AcSBr (P4/nmm)

The starting structure is a guess, made by putting other elements into another crystal's structure, and relaxing or resizing it with learned potentials.

How was it computed?
We optimised the atoms and lattice with plane-wave r2SCAN in our DFT code, keeping the symmetry. For comparison we relaxed it with the hybrid HSE06 (VASP) and PBEsol (our DFT code).

Computing times, on virtual CPUs of a shared Intel Xeon server
Method | k-points | One run
r2SCAN (our DFT code) | 5×5×3 | 68 s on 1 CPU
PBEsol (our DFT code) | 5×5×3 | 58 s on 1 CPU
r2SCAN+SOC (our DFT code) | 5×5×3 | 98 s on 2 CPUs
r2SCANh (VASP) | 3×3×2 | not given
HSE06 (VASP) | 3×3×2 | not given
One run is the wall time to compute the 6-atom cell from scratch, at fixed geometry with those k-points, plus any analysis of its bands, orbitals and charges, which differs between methods. Semilocal runs correct the energies, forces and stresses of r2SCANh (VASP) and HSE06 (VASP) for a coarse k-mesh, and a single run's time leaves them out.

Spin-orbit coupling is left out of the properties listed below, though the crystal holds Ac. The formation energy's elemental references include the Br2 molecule and the S8 molecule. The HSE06 k-mesh is coarse, which can put its gap about 0.05 eV off.

Where are the atoms?
The crystal is tetragonal (P4/nmm). Its primitive cell in POSCAR format:
AcSBr
1.0
0 3.6254 -3.6254
0 3.6254 3.6254
7.3391 0 0
S Br Ac
2 2 2
Direct
0 0 0
0.5 0.5 0
0 0 0.5
0.5 0.5 0.5
0.5 0 0.204
0 0.5 0.796

Ac has 4 Br at 3.36 and 4 S at 2.97 Å.

What is known of its stability?
At 0 K, r2SCAN finds no imaginary vibration at the zone centre.

What does the calculation predict?
Property | Method and value
Band gap (eV) | r2SCAN gives 3.59, HSE06 gives 4.17, PBEsol gives 3.05
Formation energy (eV/atom) | r2SCAN gives −2.557, HSE06 gives −2.418, PBEsol gives −2.254
Volume per atom (Å³) | r2SCAN gives 32.15, HSE06 gives 31.87, PBEsol gives 30.72
Mean static permittivity | r2SCAN gives 12.0, PBEsol gives 12.3
Bulk modulus (GPa) | HSE06 gives 48, PBEsol gives 51
Harmonic-mean electron mass (m_e) | r2SCAN gives 0.629, HSE06 gives 0.587, PBEsol gives 0.582

In r2SCAN the gap is indirect; the valence edge is mainly S p; the conduction edge is mainly Ac d. VdW-DF2 in the program VASP disagrees on the volume per atom, giving 34.41 Å³.